Relaxed structures from a DFT study of a regular Si-O bond near the interface of amorphous SiO2 on amorphous InGaZnO4

They can include metastable forms and reference structures, such as a clean host or a free molecule. Learned potentials proposed many of the starting structures, and made any amorphous part.

A reaction's end (FGa20HIn20O150Si35Zn20), relaxed in r2SCAN:
247
Lattice="11 0 0 0 11 0 0 0 26.3236" pbc="T T T"
O 6.834 4.588 0.033
O 6.614 1.925 0.345
Zn 8.948 2.034 0.473
O 4.583 3.8 0.531
O 1.575 7.482 0.499
Zn 0.391 5.82 0.605
O 2.151 2.488 0.743
Ga 6.343 0.187 0.788
In 5.34 5.83 0.907
O 9.487 6.206 0.917
O 2.176 10.364 0.852
O 6.49 7.571 1.141
O 9.697 9.263 1.187
F 8.208 0.611 1.875
In 8.406 7.534 1.934
H 9.781 9.905 1.909
O 9.174 3.24 2.01
Zn 3.036 3.88 1.967
Ga 1.294 8.655 1.974
In 1.974 0.987 2.215
O 1.095 4.746 2.16
O 5.978 10.691 2.506
O 4.382 5.374 2.716
Ga 10.756 3.582 2.824
Zn 4.67 9.32 2.774
O 2.903 8.413 2.913
O 0.114 7.504 3.02
Zn 7.971 2.277 3.147
O 0.795 10.175 3.108
O 6.115 2.799 3.207
O 0.446 1.946 3.284
O 3.159 2.554 3.45
O 3.518 10.942 3.382
O 8.24 8.621 3.664
Ga 5.678 4.483 3.797
O 7.113 5.658 3.842
Zn 0.876 5.894 3.881
Zn 3.817 6.924 3.866
Zn 7.448 10.37 3.852
In 5.077 1.196 4.04
Ga 2.264 9.908 4.247
O 8.59 0.888 4.394
O 5.232 8.18 4.355
O 10.444 4.502 4.468
In 10.058 8.18 4.718
In 10.668 0.671 4.754
O 2.463 6.125 4.951
Zn 6.917 7.41 4.959
Ga 2.604 2.223 5.19
In 8.494 4.91 5.303
O 6.195 10.885 5.299
O 1.773 0.569 5.422
O 4.837 4.614 5.451
O 7.291 3.253 5.71
O 2.701 9.015 5.744
O 10.628 9.838 5.739
O 8.676 6.946 5.778
O 4.282 1.879 5.925
Zn 5.099 9.328 6.019
O 0.238 7.008 6.077
O 1.915 3.573 6.288
Ga 3.219 4.99 6.306
In 7.948 1.327 6.413
O 10.174 1.921 6.381
Zn 10.931 3.705 6.398
Ga 1.928 7.53 6.531
Ga 5.705 3.594 6.792
O 6.291 7.971 6.992
O 9.473 4.807 7.281
In 2.055 10.495 7.307
O 3.053 6.403 7.46
Ga 10.028 6.648 7.474
O 8.224 10.566 7.509
Zn 10.084 9.845 7.614
O 4.286 10.171 7.604
Ga 4.538 0.998 7.678
O 6.153 1.869 7.657
O 6.594 4.986 7.769
O 4.036 3.926 7.904
Ga 7.564 8.9 7.926
O 2.776 1.292 8.224
O 1.586 8.627 8.182
O 9.254 8.146 8.25
Zn 10.387 1.68 8.396
Zn 5.72 6.674 8.438
O 0.349 0.011 8.471
O 8.519 2.265 8.493
Ga 2.423 3.065 8.458
Ga 7.991 4.073 8.624
O 0.585 3.29 8.753
O 0.388 6.182 8.759
Ga 6.841 1.5 9.446
In 2.305 6.986 9.412
O 4.366 7.667 9.515
O 6.873 9.115 9.634
O 5.052 0.738 9.724
Ga 10.797 4.719 9.664
In 4.787 9.642 9.786
Zn 4.872 4.149 9.851
O 8.966 4.955 9.943
O 6.649 3.33 9.962
Zn 0.928 9.67 9.993
O 3.154 3.073 10.251
O 6.286 6.141 10.475
O 3.493 5.589 10.592
O 2.842 10.149 10.743
O 7.685 0.724 10.891
In 8.377 9.657 10.947
O 10.32 10.366 10.854
In 3.149 1.158 10.969
O 1.388 8.031 11.091
Ga 7.937 5.874 11.246
O 0.552 5.008 11.328
O 9.773 2.559 11.417
Ga 4.776 6.761 11.351
Zn 2.378 4.293 11.539
O 8.968 7.336 11.678
Ga 10.574 0.936 11.821
In 7.743 2.694 11.838
O 1.272 1.642 11.957
O 4.76 8.538 12.049
O 5.705 2.537 12.367
In 0.139 6.937 12.352
Zn 10.591 3.864 12.613
O 7.609 4.676 12.612
In 2.685 8.97 12.725
O 7.574 9.492 12.863
O 3.592 1.128 13.054
O 4.556 5.748 13.096
O 9.913 0.09 13.396
O 2.176 6.895 13.394
Si 5.093 1.557 13.542
O 2.441 4.192 13.471
Ga 5.744 9.22 13.545
O 10.223 5.525 13.637
Zn 8.509 7.912 13.577
O 5.915 0.153 13.655
Zn 7.895 0.232 13.73
O 10.408 8.425 13.691
O 1.359 10.213 13.75
In 5.94 4.238 13.904
Si 3.098 5.65 13.906
In 1.889 2.039 13.993
O 8.2 2.125 14.011
O 10.844 2.709 14.147
Si 10.824 9.926 14.132
O 6.614 7.769 14.412
O 4.047 9.225 14.503
O 5.066 2.55 14.79
Si 9.449 2.572 14.975
Si 9.741 5.474 15.179
O 8.635 6.671 15.401
O 9.066 4.051 15.529
O 6.342 5.308 15.549
O 3.394 5.674 15.496
Si 6.979 6.744 15.63
O 10.349 10.06 15.691
O 2.04 2.004 15.98
O 0.022 5.698 16.119
Si 4.018 9.693 16.073
O 9.688 1.572 16.218
O 5.343 10.6 16.248
O 7.865 10.775 16.436
O 2.702 10.508 16.507
Si 9.469 0.026 16.637
Si 3.562 5.126 17.017
Si 2.424 0.992 17.145
O 4.361 3.747 17.053
O 6.633 7.41 17.059
O 4.199 8.461 17.087
Si 6.476 0.191 17.21
O 6.284 1.79 17.354
O 2.063 4.942 17.629
Si 0.548 5.505 17.622
Si 4.933 2.523 17.907
Si 5.234 7.506 17.878
O 3.757 1.413 17.987
O 4.423 6.119 17.973
O 1.237 0.908 18.247
O 9.878 10.757 18.166
O 0.533 6.989 18.276
O 10.545 4.538 18.46
O 6.415 10.539 18.691
Si 10.868 0.693 19.052
O 10.024 2.058 19.275
O 5.696 8.091 19.327
O 5.341 3.071 19.383
O 2.563 8.146 19.574
Si 10.288 3.574 19.734
Si 1.148 7.365 19.707
Si 5.833 9.625 19.883
O 4.312 9.98 20.341
O 3.072 3.868 20.424
O 1.407 5.999 20.523
O 0.141 8.344 20.509
O 0.177 10.995 20.47
Si 4.663 3.797 20.638
O 0.6 3.509 20.657
O 9.074 4.122 20.683
O 5.131 5.341 20.809
Si 3.285 8.846 20.854
Si 1.756 4.525 21.061
O 6.723 9.836 21.207
Si 0.549 9.689 21.331
O 3.973 7.654 21.727
O 2.127 9.599 21.698
O 4.982 2.972 21.987
Si 4.925 6.384 22.024
Si 8.798 3.928 22.268
O 6.411 6.901 22.33
O 7.566 2.924 22.491
O 1.883 4.669 22.661
O 8.832 7.905 22.722
O 10.757 9.726 22.723
Si 6.686 10.324 22.771
O 6.062 0.809 22.954
Si 6.111 2.414 22.992
O 10.165 3.457 22.988
O 8.421 5.328 23.052
Si 7.745 6.813 23.184
O 8.263 10.451 23.185
O 4.315 5.549 23.301
Si 9.367 9.293 23.37
O 5.912 9.275 23.694
Si 2.869 5.043 23.868
O 5.77 3.001 24.467
Si 10.53 3.477 24.572
O 2.284 6.354 24.652
O 0.696 2.398 24.849
O 2.926 3.7 24.789
O 7.45 6.919 24.786
O 2.807 9.094 25.037
O 9.597 9.056 24.963
O 2.924 0.914 25.135
O 10.851 4.966 25.192
O 9.073 3.216 25.281
Si 2.207 2.372 25.442
In 8.64 5.29 25.616
Si 2.72 7.57 25.626
In 6.042 8.502 25.556
Si 3.172 10.466 25.882
O 9.799 0.513 26.068
Si 5.901 3.251 26.063
O 4.262 7.25 26.091
Si 9.15 10.095 26.121
O 7.495 10.012 26.215
O 4.769 10.323 26.318

A reaction's end (FGa20HIn20O150Si35Zn20), relaxed in r2SCAN:
247
Lattice="11 0 0 0 11 0 0 0 26.3236" pbc="T T T"
Si 9.689 10.102 0.216
O 9.977 0.626 0.429
O 4.447 10.385 0.381
O 6.651 2.072 0.535
Zn 8.832 2.119 0.615
O 4.62 3.945 0.554
Zn 0.498 5.809 0.607
O 1.759 7.359 0.605
O 2.237 2.504 0.746
Ga 6 0.372 0.755
O 1.853 10.434 0.823
In 5.493 5.962 0.985
O 9.592 6.1 0.991
O 10.479 8.946 1.014
O 6.773 7.626 1.067
F 8.287 9.821 1.08
In 8.799 7.707 1.895
Ga 1.108 8.742 1.93
Zn 3.045 3.945 1.976
In 1.869 1.046 2.228
O 9.068 3.226 2.182
O 1.08 4.741 2.21
O 6.096 10.876 2.484
Zn 4.629 9.476 2.624
O 4.363 5.515 2.697
Ga 10.695 3.642 2.887
O 2.788 8.543 2.865
O 0.021 7.516 3.118
O 6.016 2.911 3.193
O 0.759 10.286 3.232
O 3.519 0.02 3.312
O 0.474 2.066 3.389
Zn 7.874 2.533 3.501
O 3.165 2.623 3.462
O 8.261 8.62 3.675
Ga 5.578 4.58 3.807
Zn 3.729 7.078 3.803
Zn 7.438 10.343 3.841
O 7.047 5.689 3.924
Zn 0.834 5.929 3.919
In 5.055 1.27 4.03
O 5.206 8.319 4.217
Ga 2.293 9.94 4.213
O 8.594 0.871 4.254
O 10.369 4.57 4.514
In 10.674 0.636 4.707
Zn 6.889 7.48 4.85
In 10.033 8.228 4.824
O 2.459 6.189 4.937
Ga 2.582 2.277 5.183
O 6.196 10.943 5.271
O 1.808 0.611 5.434
In 8.412 4.997 5.407
O 4.796 4.642 5.472
O 7.318 3.193 5.59
O 2.71 9.044 5.725
O 10.637 9.875 5.839
O 4.286 1.953 5.938
O 8.629 7.021 5.865
Zn 5.072 9.368 5.964
O 0.233 7.019 6.129
O 10.141 1.9 6.338
O 1.886 3.616 6.29
Zn 10.886 3.699 6.342
Ga 3.181 5.028 6.295
In 7.947 1.272 6.371
Ga 1.929 7.571 6.529
Ga 5.653 3.538 6.743
O 6.23 7.973 6.928
O 9.469 4.814 7.304
In 2.02 10.524 7.284
O 3.051 6.431 7.456
Ga 10.029 6.663 7.525
O 8.18 10.53 7.488
O 6.163 1.86 7.623
O 4.275 10.184 7.574
Ga 4.531 1.004 7.685
O 6.616 4.943 7.665
Zn 10.05 9.869 7.696
O 4.029 3.947 7.919
Ga 7.533 8.847 7.886
O 2.77 1.305 8.228
O 1.594 8.651 8.187
Zn 5.649 6.628 8.337
O 9.231 8.152 8.312
Zn 10.39 1.701 8.363
O 0.347 0.037 8.498
O 8.515 2.246 8.464
Ga 2.421 3.081 8.465
Ga 7.976 4.051 8.612
O 0.583 3.29 8.761
O 0.376 6.19 8.802
Ga 6.853 1.477 9.415
In 2.295 6.992 9.412
O 4.369 7.645 9.486
O 6.85 9.085 9.6
O 5.057 0.731 9.694
Ga 10.783 4.704 9.672
In 4.776 9.628 9.74
O 6.647 3.309 9.935
Zn 4.869 4.14 9.858
O 8.949 4.928 9.937
Zn 0.936 9.671 9.994
O 3.156 3.069 10.262
O 6.257 6.073 10.44
O 3.459 5.592 10.592
O 2.852 10.135 10.728
O 10.309 10.331 10.849
O 7.689 0.699 10.865
In 8.367 9.616 10.903
In 3.14 1.146 10.953
O 1.382 8.026 11.099
Ga 7.913 5.848 11.227
O 0.532 4.988 11.339
Ga 4.769 6.744 11.321
O 9.764 2.539 11.414
Zn 2.363 4.285 11.539
O 8.952 7.303 11.666
Ga 10.562 0.91 11.803
In 7.734 2.672 11.819
O 1.262 1.611 11.945
O 4.755 8.511 12.025
O 5.698 2.525 12.349
In 0.134 6.917 12.353
Zn 10.571 3.844 12.62
O 7.606 4.653 12.602
In 2.682 8.947 12.712
O 7.569 9.47 12.826
O 3.585 1.115 13.042
O 4.549 5.725 13.084
O 9.91 0.073 13.388
O 2.17 6.874 13.394
Si 5.088 1.54 13.523
O 2.434 4.169 13.469
Ga 5.744 9.202 13.508
O 5.914 0.137 13.614
Zn 8.501 7.894 13.555
Zn 7.895 0.214 13.683
O 10.241 5.507 13.657
O 10.396 8.407 13.685
O 1.355 10.189 13.743
In 5.934 4.221 13.89
Si 3.094 5.628 13.898
In 1.879 2.018 13.982
O 8.194 2.103 14.008
O 10.837 2.686 14.147
Si 10.819 9.908 14.124
O 6.611 7.752 14.388
O 4.047 9.203 14.474
O 5.066 2.53 14.776
Si 9.442 2.55 14.974
Si 9.736 5.456 15.191
O 8.627 6.652 15.388
O 9.061 4.031 15.529
O 6.33 5.293 15.536
O 3.386 5.646 15.491
Si 6.973 6.727 15.606
O 10.35 10.046 15.688
O 2.04 1.992 15.973
Si 4.02 9.685 16.036
O 9.686 1.557 16.225
O 10.99 5.691 16.168
O 5.339 10.607 16.187
O 7.866 10.762 16.43
O 2.703 10.493 16.475
Si 9.471 0.009 16.638
Si 3.552 5.117 17.016
O 6.634 7.401 17.033
Si 2.426 0.97 17.128
O 4.345 3.734 17.077
O 4.207 8.464 17.066
Si 6.464 0.193 17.162
O 6.279 1.79 17.331
O 2.058 4.964 17.647
Si 0.532 5.493 17.663
Si 5.234 7.494 17.846
Si 4.927 2.502 17.911
O 3.76 1.384 17.975
O 4.423 6.113 17.958
O 1.248 0.867 18.237
O 9.883 10.731 18.169
O 0.474 6.966 18.347
O 10.576 4.483 18.504
O 6.357 10.53 18.632
Si 10.895 0.639 19.061
O 10.066 2.006 19.323
O 5.691 8.073 19.299
O 5.339 3.014 19.403
O 2.533 8.094 19.617
Si 10.334 3.52 19.78
Si 1.107 7.335 19.773
Si 5.794 9.614 19.82
O 4.284 9.941 20.325
O 3.112 3.908 20.446
O 0.235 10.934 20.471
O 1.364 5.965 20.574
O 0.13 8.31 20.622
O 0.643 3.464 20.716
Si 4.699 3.776 20.658
O 9.106 4.061 20.715
O 5.242 5.296 20.821
Si 3.298 8.787 20.874
Si 1.781 4.511 21.106
O 6.718 9.863 21.112
Si 0.582 9.668 21.401
O 4.049 7.606 21.713
O 2.161 9.528 21.76
O 4.985 2.948 22.023
Si 5.029 6.355 22.025
Si 8.829 3.931 22.302
O 6.518 6.889 22.32
O 7.548 2.993 22.575
O 1.945 4.675 22.698
Si 6.715 10.321 22.664
O 10.821 9.812 22.813
O 8.916 8.021 22.862
O 6.074 0.794 22.995
Si 6.111 2.414 23.042
O 10.158 3.394 23.044
O 8.56 5.386 23.024
O 8.291 10.561 23.009
Si 7.856 6.854 23.184
O 4.417 5.509 23.298
Si 9.389 9.473 23.439
O 6.005 9.234 23.605
Si 2.969 5.018 23.886
O 5.782 2.908 24.559
Si 10.551 3.453 24.619
O 2.437 6.319 24.708
O 2.995 3.644 24.769
O 7.557 6.928 24.784
H 6.578 0.027 24.884
O 0.715 2.375 24.888
O 2.882 0.873 25.129
O 2.775 9.071 25.127
O 9.49 9.484 25.056
O 10.898 4.954 25.184
Si 2.236 2.36 25.449
O 9.118 3.195 25.376
In 6.226 8.512 25.52
In 8.726 5.322 25.654
Si 2.832 7.535 25.707
O 6.917 10.596 25.684
Si 2.971 10.465 25.973
Si 5.927 3.353 26.12
O 4.424 7.336 26.092
O 6.881 4.67 26.313

A reaction's end (FGa20HIn20O150Si35Zn20), relaxed in r2SCAN:
247
Lattice="11 0 0 0 11 0 0 0 26.3236" pbc="T T T"
Si 9.344 10.118 0.156
O 7.662 9.965 0.282
O 6.726 1.964 0.527
O 1.585 7.516 0.516
O 9.82 0.549 0.615
Zn 8.865 2.147 0.606
O 4.658 3.783 0.589
Zn 0.486 5.814 0.589
Ga 6.325 0.204 0.746
O 2.192 2.547 0.742
O 2.199 10.491 0.819
In 5.414 5.817 0.926
O 9.58 6.043 1.025
O 10.056 8.999 1.123
O 6.684 7.457 1.155
In 8.66 7.592 1.926
Ga 0.928 8.72 1.924
Zn 3.008 3.916 2.002
In 1.902 1.037 2.202
O 9.046 3.258 2.197
O 1.069 4.763 2.208
O 6.038 10.803 2.499
O 4.312 5.439 2.686
Zn 4.609 9.409 2.74
Ga 10.687 3.642 2.87
O 2.709 8.48 2.851
O 10.957 7.497 3.107
O 0.735 10.271 3.124
O 5.999 2.874 3.194
O 0.463 2.051 3.343
O 3.506 10.956 3.361
Zn 7.857 2.509 3.47
O 3.146 2.564 3.454
O 8.171 8.577 3.686
Ga 5.556 4.543 3.802
Zn 3.664 7.014 3.761
O 7.022 5.654 3.925
Zn 0.798 5.926 3.926
Zn 7.396 10.312 3.868
In 5.034 1.233 4.023
O 8.548 0.849 4.238
Ga 2.231 9.876 4.171
O 5.138 8.237 4.273
O 10.364 4.551 4.515
In 10.633 0.636 4.652
In 9.958 8.199 4.814
O 2.42 6.154 4.946
Zn 6.834 7.424 4.888
Ga 2.551 2.229 5.177
O 6.162 10.907 5.29
O 1.741 0.579 5.402
In 8.402 4.955 5.391
O 4.769 4.61 5.465
O 7.286 3.172 5.598
O 2.641 9.026 5.715
O 10.578 9.868 5.771
O 4.252 1.91 5.929
O 8.592 6.976 5.868
Zn 5.034 9.331 5.98
O 0.192 7.016 6.114
O 10.106 1.879 6.313
O 1.865 3.577 6.283
Zn 10.869 3.671 6.34
Ga 3.157 4.997 6.296
In 7.92 1.253 6.363
Ga 1.895 7.542 6.524
Ga 5.636 3.522 6.744
O 6.213 7.95 6.947
O 9.448 4.787 7.3
In 1.99 10.502 7.26
O 3.016 6.404 7.454
Ga 10.003 6.636 7.518
O 8.162 10.514 7.478
O 6.133 1.839 7.62
Zn 10.033 9.847 7.646
O 4.242 10.155 7.576
Ga 4.505 0.977 7.668
O 6.591 4.924 7.673
O 4.003 3.918 7.909
Ga 7.516 8.836 7.891
O 2.743 1.274 8.212
O 1.57 8.631 8.187
Zn 10.36 1.674 8.345
O 9.217 8.138 8.294
Zn 5.66 6.611 8.368
O 0.315 0.01 8.471
O 8.49 2.229 8.457
Ga 2.394 3.047 8.453
Ga 7.96 4.035 8.607
O 0.557 3.262 8.749
O 0.358 6.167 8.789
Ga 6.824 1.467 9.41
In 2.282 6.969 9.408
O 4.353 7.628 9.492
O 6.837 9.081 9.604
O 5.034 0.713 9.69
Ga 10.771 4.682 9.664
In 4.756 9.611 9.738
Zn 4.842 4.112 9.843
O 6.624 3.298 9.932
O 8.938 4.905 9.935
Zn 0.923 9.648 9.98
O 3.131 3.043 10.249
O 6.268 6.09 10.436
O 3.468 5.565 10.585
O 2.839 10.117 10.733
O 7.673 0.691 10.852
In 8.36 9.621 10.898
O 10.309 10.321 10.854
In 3.14 1.126 10.96
O 1.38 8.006 11.096
Ga 7.917 5.84 11.225
O 0.528 4.973 11.328
Ga 4.768 6.729 11.322
O 9.764 2.518 11.415
Zn 2.357 4.268 11.53
O 8.959 7.294 11.664
Ga 10.568 0.894 11.813
In 7.733 2.657 11.81
O 1.266 1.596 11.953
O 4.752 8.498 12.035
O 5.704 2.501 12.351
In 0.133 6.905 12.351
Zn 10.568 3.833 12.612
O 7.606 4.638 12.592
In 2.686 8.933 12.718
O 7.571 9.47 12.823
O 3.595 1.099 13.045
O 4.557 5.713 13.079
O 9.918 0.058 13.401
O 2.178 6.861 13.395
Si 5.097 1.525 13.532
O 2.441 4.159 13.458
Zn 8.506 7.892 13.547
Ga 5.748 9.191 13.515
O 10.236 5.496 13.649
O 5.921 0.123 13.652
Zn 7.902 0.201 13.707
O 10.401 8.393 13.695
O 1.364 10.17 13.752
In 5.943 4.207 13.887
Si 3.103 5.614 13.894
In 1.891 2.016 13.979
O 8.205 2.094 14.002
O 10.848 2.683 14.143
Si 10.829 9.892 14.136
O 6.628 7.737 14.378
O 4.065 9.208 14.495
O 5.081 2.52 14.78
Si 9.451 2.545 14.967
Si 9.744 5.446 15.187
O 8.64 6.644 15.4
O 9.065 4.022 15.525
O 6.344 5.282 15.53
O 3.402 5.621 15.486
Si 6.985 6.716 15.602
O 10.37 10.036 15.702
O 2.1 2.01 15.961
O 0.012 5.666 16.148
Si 4.035 9.679 16.062
O 9.706 1.554 16.216
O 5.365 10.576 16.264
O 7.889 10.759 16.438
O 2.727 10.507 16.494
Si 9.492 0.011 16.642
Si 3.572 5.088 17.01
O 6.629 7.395 17.022
Si 2.457 0.993 17.128
O 4.387 3.718 17.074
O 4.193 8.439 17.074
Si 6.504 0.171 17.215
O 6.302 1.766 17.39
O 2.075 4.914 17.632
Si 0.564 5.489 17.642
Si 5.234 7.476 17.844
Si 4.953 2.503 17.943
O 3.775 1.394 18.006
O 4.429 6.091 17.959
O 1.251 0.925 18.207
O 9.899 10.768 18.179
O 0.567 6.983 18.28
O 10.58 4.543 18.523
O 6.478 10.504 18.694
Si 10.907 0.705 19.044
O 10.074 2.066 19.315
O 5.712 8.046 19.294
O 5.351 3.054 19.425
O 2.612 8.094 19.586
Si 1.167 7.367 19.714
Si 10.341 3.574 19.797
Si 5.864 9.571 19.848
O 4.351 9.96 20.295
O 3.132 3.987 20.45
O 0.269 0.019 20.456
O 0.183 8.385 20.496
O 1.364 6.019 20.57
O 0.658 3.515 20.722
Si 4.716 3.827 20.678
O 9.116 4.103 20.743
Si 3.351 8.817 20.839
O 5.282 5.342 20.857
Si 1.792 4.569 21.109
O 6.732 9.696 21.199
Si 0.636 9.715 21.317
O 4.082 7.661 21.726
O 2.208 9.582 21.687
O 4.978 3.006 22.047
Si 5.044 6.401 22.056
Si 8.827 3.965 22.33
O 6.511 6.958 22.406
O 7.544 3.032 22.595
O 1.952 4.733 22.703
O 10.883 9.792 22.728
Si 6.755 10.327 22.695
O 6.097 0.801 22.766
O 8.934 8.031 22.86
O 8.385 10.596 22.929
Si 6.111 2.395 23.02
O 10.16 3.431 23.065
O 8.545 5.414 23.066
Si 7.862 6.89 23.243
O 4.413 5.574 23.326
Si 9.476 9.464 23.389
O 6.204 9.357 23.831
Si 2.955 5.102 23.901
H 8.317 0.591 23.991
O 5.739 2.785 24.554
Si 10.64 3.526 24.619
O 2.417 6.416 24.696
F 8.029 1.1 24.771
O 0.79 2.411 24.835
O 3.009 3.758 24.817
O 7.596 6.971 24.848
O 9.656 9.575 24.975
O 3.041 0.979 25.121
O 10.995 5.035 25.138
O 2.874 9.137 25.075
Si 2.296 2.42 25.448
O 9.262 3.29 25.463
In 8.719 5.321 25.668
Si 2.786 7.626 25.709
In 6.213 8.498 25.677
Si 3.216 10.53 25.887
Si 5.95 3.218 26.104
O 6.86 4.582 26.229
O 4.336 7.331 26.205
O 4.833 10.345 26.314

A reaction's end (FGa20HIn20O150Si35Zn20), relaxed in r2SCAN:
247
Lattice="11 0 0 0 11 0 0 0 26.3236" pbc="T T T"
O 4.482 10.079 0.081
O 6.878 4.418 0.263
O 6.12 1.847 0.357
O 4.476 4.044 0.424
Si 10.015 10.389 0.351
Ga 5.946 0.116 0.628
O 10.886 0.718 0.608
O 1.608 7.263 0.585
Zn 9.508 2.091 0.726
O 2.286 2.353 0.657
Zn 0.384 5.705 0.661
O 1.933 10.093 0.769
In 5.484 5.878 1.036
O 9.494 6.1 0.981
F 8.676 0.031 1.109
O 6.62 7.631 1.093
O 10.281 9.026 1.15
In 8.625 7.729 1.768
Zn 3.048 3.835 1.919
Ga 1.1 8.602 1.947
In 1.673 0.841 1.995
O 9.232 3.174 2.223
O 1.119 4.673 2.202
O 6.023 10.722 2.4
O 4.374 5.456 2.735
Zn 4.605 9.381 2.673
O 2.807 8.462 2.885
Ga 10.828 3.588 3.011
O 6.083 2.861 3.133
O 0.071 7.423 3.092
O 3.437 0.032 3.179
O 0.741 10.199 3.195
O 0.643 2.01 3.441
Zn 7.909 2.485 3.438
O 3.325 2.739 3.517
O 8.257 8.628 3.581
Ga 5.576 4.493 3.814
Zn 3.759 7.005 3.828
Zn 7.417 10.346 3.773
In 5.005 1.255 3.929
O 7.053 5.62 3.899
Zn 0.876 5.897 3.965
O 8.624 0.841 4.208
Ga 2.298 9.939 4.186
O 5.218 8.263 4.26
O 10.433 4.532 4.574
In 10.695 0.606 4.72
In 10.03 8.194 4.734
Zn 6.901 7.428 4.809
O 2.485 6.144 4.975
Ga 2.576 2.247 5.117
O 6.182 10.945 5.193
O 1.825 0.561 5.419
In 8.431 4.969 5.386
O 4.836 4.624 5.493
O 7.332 3.171 5.581
O 2.717 9.024 5.699
O 8.627 7.009 5.781
O 10.627 9.824 5.782
O 4.277 1.891 5.909
Zn 5.104 9.35 5.962
O 0.24 7.015 6.098
In 7.934 1.245 6.33
O 10.13 1.872 6.33
O 1.905 3.559 6.303
Ga 3.213 4.975 6.321
Zn 10.905 3.666 6.428
Ga 1.954 7.536 6.507
Ga 5.69 3.521 6.746
O 6.245 7.954 6.945
O 9.464 4.818 7.296
In 2.051 10.49 7.271
O 8.201 10.508 7.435
O 3.065 6.399 7.466
Ga 10.064 6.649 7.509
Ga 4.528 0.999 7.635
O 6.173 1.836 7.613
Zn 10.07 9.825 7.638
O 4.304 10.17 7.565
O 6.627 4.933 7.673
O 4.041 3.899 7.911
Ga 7.547 8.84 7.877
O 2.777 1.265 8.242
O 1.606 8.624 8.167
O 9.242 8.125 8.28
Zn 10.364 1.647 8.364
Ga 2.409 3.042 8.432
Zn 5.676 6.631 8.357
O 0.349 0 8.458
O 8.514 2.241 8.473
Ga 7.987 4.05 8.613
O 0.561 3.267 8.725
O 0.395 6.16 8.788
Ga 6.846 1.483 9.422
In 2.31 6.983 9.407
O 4.375 7.659 9.499
O 6.873 9.12 9.588
O 5.062 0.737 9.7
Ga 10.794 4.684 9.675
In 4.789 9.64 9.734
Zn 4.851 4.125 9.84
O 6.639 3.319 9.93
O 8.961 4.924 9.942
Zn 0.946 9.673 9.98
O 3.126 3.07 10.241
O 6.289 6.125 10.427
O 3.497 5.585 10.588
O 2.856 10.141 10.732
O 10.323 10.361 10.83
O 7.697 0.723 10.881
In 3.156 1.152 10.946
In 8.385 9.635 10.896
O 1.389 8.031 11.083
Ga 7.934 5.878 11.217
O 0.549 4.994 11.335
Ga 4.79 6.762 11.319
O 9.781 2.564 11.411
Zn 2.383 4.295 11.539
O 8.972 7.331 11.657
Ga 10.578 0.933 11.795
In 7.746 2.716 11.803
O 1.278 1.625 11.948
O 4.763 8.527 12.044
In 0.144 6.933 12.344
O 5.717 2.552 12.353
Zn 10.586 3.862 12.627
O 7.613 4.689 12.596
In 2.693 8.969 12.716
O 7.569 9.488 12.809
O 3.605 1.144 13.039
O 4.571 5.754 13.086
O 9.92 0.091 13.371
O 2.185 6.9 13.384
Si 5.107 1.57 13.527
O 2.455 4.201 13.471
Ga 5.751 9.23 13.524
O 5.928 0.164 13.632
Zn 7.905 0.255 13.604
O 10.239 5.529 13.649
Zn 8.507 7.921 13.552
O 10.402 8.424 13.674
O 1.36 10.201 13.756
In 5.956 4.253 13.901
Si 3.114 5.661 13.897
In 1.898 2.044 13.976
O 8.209 2.133 13.993
Si 10.818 9.924 14.12
O 10.851 2.701 14.152
O 6.637 7.802 14.418
O 4.063 9.245 14.503
O 5.088 2.561 14.78
Si 9.45 2.567 14.971
Si 9.747 5.481 15.188
O 8.642 6.676 15.407
O 9.079 4.051 15.53
O 6.341 5.339 15.546
O 3.408 5.706 15.49
Si 6.99 6.769 15.633
O 10.315 10.055 15.672
O 2.084 2.05 15.962
O 0.016 5.725 16.144
Si 4.037 9.732 16.065
O 9.675 1.564 16.218
O 5.354 10.652 16.238
O 2.722 10.552 16.501
O 7.865 10.765 16.549
Si 9.47 0.02 16.652
Si 3.58 5.176 17.014
Si 2.457 1.04 17.131
O 4.373 3.792 17.056
O 6.648 7.443 17.063
O 4.215 8.514 17.102
Si 6.461 0.231 17.24
O 6.302 1.837 17.366
O 2.085 5.021 17.639
Si 0.552 5.523 17.64
Si 4.952 2.574 17.912
Si 5.251 7.55 17.881
O 3.78 1.46 17.991
O 4.445 6.161 17.977
O 1.269 0.973 18.23
O 9.951 10.742 18.163
O 0.461 6.98 18.355
O 10.607 4.484 18.455
O 6.295 10.612 18.731
Si 10.925 0.69 19.045
O 10.05 2.028 19.314
O 5.694 8.134 19.34
O 5.357 3.131 19.391
Si 10.358 3.543 19.742
O 2.484 8.091 19.683
Si 1.04 7.357 19.799
Si 5.756 9.664 19.911
O 3.136 4.125 20.367
O 4.231 9.943 20.416
O 0.29 10.988 20.449
Si 4.707 3.898 20.633
O 0.041 8.359 20.593
O 0.684 3.458 20.658
O 9.149 4.136 20.668
O 1.227 6.005 20.656
O 5.33 5.38 20.879
Si 3.235 8.788 20.947
Si 1.767 4.553 21.083
O 6.666 9.917 21.226
Si 0.507 9.704 21.385
O 4.001 7.609 21.773
O 2.064 9.5 21.823
O 4.904 3.036 21.991
Si 5.026 6.401 22.096
Si 8.793 3.99 22.234
O 7.495 3.06 22.431
O 6.482 7.011 22.463
O 1.953 4.595 22.678
O 10.635 9.911 22.719
Si 6.532 10.392 22.782
O 5.98 0.912 22.973
Si 6.066 2.521 22.989
O 10.075 3.388 23.015
O 8.547 5.438 22.971
O 4.384 5.516 23.331
Si 7.812 6.84 23.343
O 8.874 8.067 23.297
O 8.081 10.548 23.328
Si 9.35 9.596 23.606
O 5.708 9.355 23.673
Si 2.988 4.847 23.878
O 5.849 3.155 24.467
O 3.064 3.387 24.619
Si 10.502 3.363 24.574
O 0.72 2.336 24.779
O 2.348 6.014 24.821
O 7.369 6.705 24.902
O 2.674 8.806 24.988
O 2.751 0.638 25.062
O 9.764 9.971 25.14
O 10.739 4.847 25.23
H 7.45 10.5 25.17
Si 2.231 2.181 25.358
O 9.133 2.927 25.393
In 5.914 8.373 25.47
Si 2.712 7.323 25.703
In 8.614 5.108 25.763
Si 2.944 10.196 25.83
O 7.105 10.054 25.96
Si 5.769 3.286 26.092
O 4.286 7.153 26.134
